Relaxed point defects in InSc2Ga2 (P4/mbm)

Each is one defect in a periodic cell, named by the atoms that it adds and removes. Nearby atoms may have rearranged, and its site needn't be the most stable one. Unless it was free, the lattice is the bulk crystal's, which may come from another functional.

One Sc vacancy (Ga24In12Sc23), relaxed in r2SCAN:
59
Lattice="6.9444 6.9444 0 -6.9444 6.9444 0 0 0 12.3276" pbc="T T T"
Ga 4.335 7.807 0.018
Ga 0.872 2.609 0.064
In 3.465 3.477 0.059
Ga -0.863 4.344 0.064
Ga 2.578 6.05 0.076
In 0.005 6.937 0.059
Sc -1.181 2.291 2.055
Sc -2.323 5.752 2.055
Sc 4.72 5.761 2.055
Sc -4.665 8.094 2.055
Sc 2.289 8.192 2.055
Sc -1.192 9.225 2.055
Sc 1.188 11.604 2.055
Ga 0.872 2.609 4.045
In 3.465 3.477 4.05
Ga -0.863 4.344 4.045
Ga 2.578 6.05 4.033
In 0.005 6.937 4.05
Ga -4.348 6.068 4.12
Ga -2.594 7.822 4.114
Ga 4.335 7.807 4.092
Ga 0.867 9.544 4.115
In 3.47 10.417 4.12
Ga -0.872 11.283 4.115
In 0.001 13.886 4.12
Sc 1.192 4.664 6.135
Sc 4.636 5.736 6.149
Sc -2.263 5.754 6.149
Sc 2.264 8.109 6.149
Sc -4.662 8.154 6.149
Sc -1.185 2.288 6.152
Sc -1.191 9.226 6.179
Sc 1.187 11.604 6.172
Ga 0.866 2.601 8.218
In 3.468 3.468 8.218
Ga -0.872 4.338 8.218
Ga -4.344 6.072 8.218
Ga 2.597 6.069 8.218
In -0.005 6.94 8.218
In 6.94 6.946 8.218
Ga -2.61 7.807 8.218
Ga 4.339 7.811 8.218
Ga 0.876 9.542 8.218
In 3.473 10.413 8.218
Ga -0.875 11.292 8.218
Sc -1.185 2.288 10.285
Sc 1.192 4.664 10.302
Sc 4.636 5.736 10.288
Sc -2.263 5.754 10.288
Sc 2.264 8.109 10.288
Sc -4.662 8.154 10.288
Sc -1.191 9.226 10.258
Sc 1.187 11.604 10.265
Ga -4.348 6.068 12.317
Ga -2.594 7.822 12.323
Ga 0.867 9.544 12.321
In 3.47 10.417 12.317
Ga -0.872 11.283 12.321
In 0.001 13.886 12.317

One In vacancy (Ga24In11Sc24), relaxed in r2SCAN:
59
Lattice="6.9444 6.9444 0 -6.9444 6.9444 0 0 0 12.3276" pbc="T T T"
Ga 0.021 0.047 0.001
Ga 0.861 2.537 0.001
Ga -0.886 4.33 0.001
Ga 2.639 6.042 0.001
Ga -4.448 6.099 0.001
In 0.01 6.947 0.001
Ga -2.633 7.812 0.001
Ga 4.447 7.775 0.001
Ga 0.753 9.65 0.001
In -3.434 10.405 0.001
In 3.446 10.398 0.001
Sc 1.176 4.648 2.044
Sc -2.297 5.738 2.044
Sc 4.685 5.778 2.02
Sc 2.286 8.133 2.029
Sc -1.18 9.17 2.048
Sc 1.196 11.606 2.041
Sc -1.174 2.264 2.058
Sc -4.704 8.113 2.06
Ga -0.873 11.271 4.046
Ga 0.864 2.597 4.118
Ga -0.877 4.335 4.106
Ga -4.35 6.06 4.107
Ga 2.611 6.058 4.088
In 0.001 6.93 4.104
Ga -2.608 7.802 4.1
Ga 4.343 7.795 4.103
Ga 0.871 9.531 4.108
In -3.476 10.404 4.114
In 3.469 10.403 4.105
In -0.004 13.878 4.139
Sc -1.209 2.279 6.165
Sc 1.187 4.667 6.165
Sc -2.285 5.74 6.165
Sc 4.663 5.728 6.165
Sc -4.664 8.128 6.165
Sc 2.28 8.12 6.165
Sc -1.194 9.215 6.165
Sc 1.187 11.586 6.165
Ga 0.864 2.597 8.211
Ga -0.877 4.335 8.224
Ga -4.35 6.06 8.222
Ga 2.611 6.058 8.241
In 0.001 6.93 8.225
Ga -2.608 7.802 8.229
Ga 4.343 7.795 8.227
Ga 0.871 9.531 8.221
In -3.476 10.404 8.215
In 3.469 10.403 8.224
In -0.004 13.878 8.191
Ga -0.873 11.271 8.284
Sc -1.174 2.264 10.272
Sc 1.176 4.648 10.285
Sc -2.297 5.738 10.285
Sc 4.685 5.778 10.309
Sc -4.704 8.113 10.269
Sc 2.286 8.133 10.3
Sc -1.18 9.17 10.281
Sc 1.196 11.606 10.288

One Ga vacancy (Ga23In12Sc24), relaxed in r2SCAN:
59
Lattice="6.9444 6.9444 0 -6.9444 6.9444 0 0 0 12.3276" pbc="T T T"
Ga 0.895 2.611 0
In 3.464 3.529 0
Ga -0.861 4.368 0
Ga -4.347 6.07 0
In 0.057 6.936 0
In 6.928 6.954 0
Ga 4.229 7.702 0
Ga -2.583 7.833 0
Ga 0.865 9.528 0
In 3.482 10.401 0
Ga -0.888 11.281 0
Sc -1.199 2.273 2.042
Sc 1.17 4.642 2.036
Sc -2.294 5.755 2.054
Sc 4.706 5.774 2.057
Sc -4.661 8.123 2.054
Sc 2.302 8.178 2.057
Sc -1.194 9.222 2.059
Sc 1.196 11.612 2.055
Ga 2.605 6.077 4.043
In 0.004 0.004 4.114
Ga 0.875 2.611 4.1
In -3.469 3.476 4.114
Ga -0.861 4.347 4.1
Ga -4.342 6.075 4.114
In 0 6.946 4.123
Ga -2.604 7.813 4.113
Ga 4.346 7.818 4.12
Ga 0.871 9.547 4.106
In -3.47 10.417 4.123
Ga -0.87 11.288 4.106
Sc -1.187 2.286 6.164
Sc 1.202 4.674 6.164
Sc -2.281 5.745 6.164
Sc 4.66 5.754 6.164
Sc -4.672 8.135 6.164
Sc 2.282 8.132 6.164
Sc -1.192 9.225 6.164
Sc 1.193 11.609 6.164
In 0.004 0.004 8.213
Ga 0.875 2.611 8.227
In -3.469 3.476 8.213
Ga -0.861 4.347 8.227
Ga -4.342 6.075 8.214
In 0 6.946 8.205
Ga -2.604 7.813 8.214
Ga 4.346 7.818 8.207
Ga 0.871 9.547 8.222
In -3.47 10.417 8.205
Ga -0.87 11.288 8.222
Ga 2.605 6.077 8.284
Sc -1.199 2.273 10.286
Sc 1.17 4.642 10.291
Sc -2.294 5.755 10.273
Sc 4.706 5.774 10.271
Sc -4.661 8.123 10.273
Sc 2.302 8.178 10.271
Sc -1.194 9.222 10.269
Sc 1.196 11.612 10.272
